Relaxed structures: Fm-3m Rh(110) on P4/mmm MnPt(110)

3 cells of Rh(110) on 2 of MnPt(110), with [001] along [001]; the film is strained by −0.7% and −3.8% in the plane and +2.2% along its normal. The learned potential PET-MAD placed the film on the substrate, for up to three pairs of terminations. DFT then relaxed up to 6 Å on each side of the interface, with the rest of the substrate held and the rest of the film rigid, and the same atoms of each slab alone.

The interface (Mn12Pt12Rh27), relaxed in r2SCAN+rVV10:
51
Lattice="3.6488 0 0 0 7.9918 0 0 0 35.84" pbc="T T F"
Pt 1.824 0 6.521
Mn 0 1.998 6.521
Pt 1.824 3.996 6.521
Mn 0 5.994 6.521
Mn 0 0 8.519
Pt 1.824 1.998 8.519
Mn 0 3.996 8.519
Pt 1.824 5.994 8.519
Pt 1.824 0 10.517
Mn 0 1.998 10.517
Pt 1.824 3.996 10.517
Mn 0 5.994 10.517
Mn 0 0.009 12.509
Pt 1.824 1.999 12.527
Mn 0 3.987 12.511
Pt 1.824 5.993 12.505
Pt 1.824 0.021 14.477
Pt 1.824 3.974 14.483
Mn 3.648 5.993 14.494
Mn 3.648 1.999 14.631
Mn 0.001 4.068 16.396
Mn 0.001 7.921 16.381
Pt 1.823 5.998 16.456
Pt 1.824 1.99 16.711
Rh 3.64 5.96 18.495
Rh 3.637 0.677 18.603
Rh 3.637 3.246 18.603
Rh 1.813 1.962 19.918
Rh 1.814 4.64 19.858
Rh 1.814 7.276 19.858
Rh 3.638 5.958 21.245
Rh 3.638 0.617 21.282
Rh 3.638 3.308 21.28
Rh 1.814 1.962 22.639
Rh 1.813 4.629 22.632
Rh 1.813 7.287 22.633
Rh 3.638 0.63 24.019
Rh 3.638 3.294 24.019
Rh 3.638 5.958 24.019
Rh 1.814 1.962 25.337
Rh 1.814 4.625 25.337
Rh 1.814 7.29 25.337
Rh 3.639 0.63 26.727
Rh 3.639 3.294 26.727
Rh 3.639 5.958 26.727
Rh 1.815 1.959 28.11
Rh 1.815 4.623 28.11
Rh 1.815 7.287 28.11
Rh 3.641 0.627 29.364
Rh 3.641 3.291 29.364
Rh 3.641 5.955 29.364

The strained slab of Fm-3m Rh(110) alone (Rh27), relaxed in r2SCAN+rVV10:
27
Lattice="3.6488 0 0 0 7.9918 0 0 0 24" pbc="T T F"
Rh 3.629 0.631 6.627
Rh 3.629 3.295 6.627
Rh 3.629 5.959 6.627
Rh 1.805 1.963 7.887
Rh 1.805 4.627 7.887
Rh 1.805 7.291 7.887
Rh 3.629 0.631 9.259
Rh 3.629 3.295 9.259
Rh 3.629 5.959 9.259
Rh 1.804 1.964 10.649
Rh 1.804 4.628 10.649
Rh 1.804 7.292 10.649
Rh 3.629 0.632 12.012
Rh 3.629 3.296 12.012
Rh 3.629 5.96 12.012
Rh 1.804 1.963 13.329
Rh 1.804 4.627 13.329
Rh 1.804 7.291 13.329
Rh 3.63 0.632 14.72
Rh 3.63 3.296 14.72
Rh 3.63 5.96 14.72
Rh 1.806 1.961 16.102
Rh 1.806 4.625 16.102
Rh 1.806 7.289 16.102
Rh 3.632 0.629 17.356
Rh 3.632 3.292 17.356
Rh 3.632 5.956 17.356
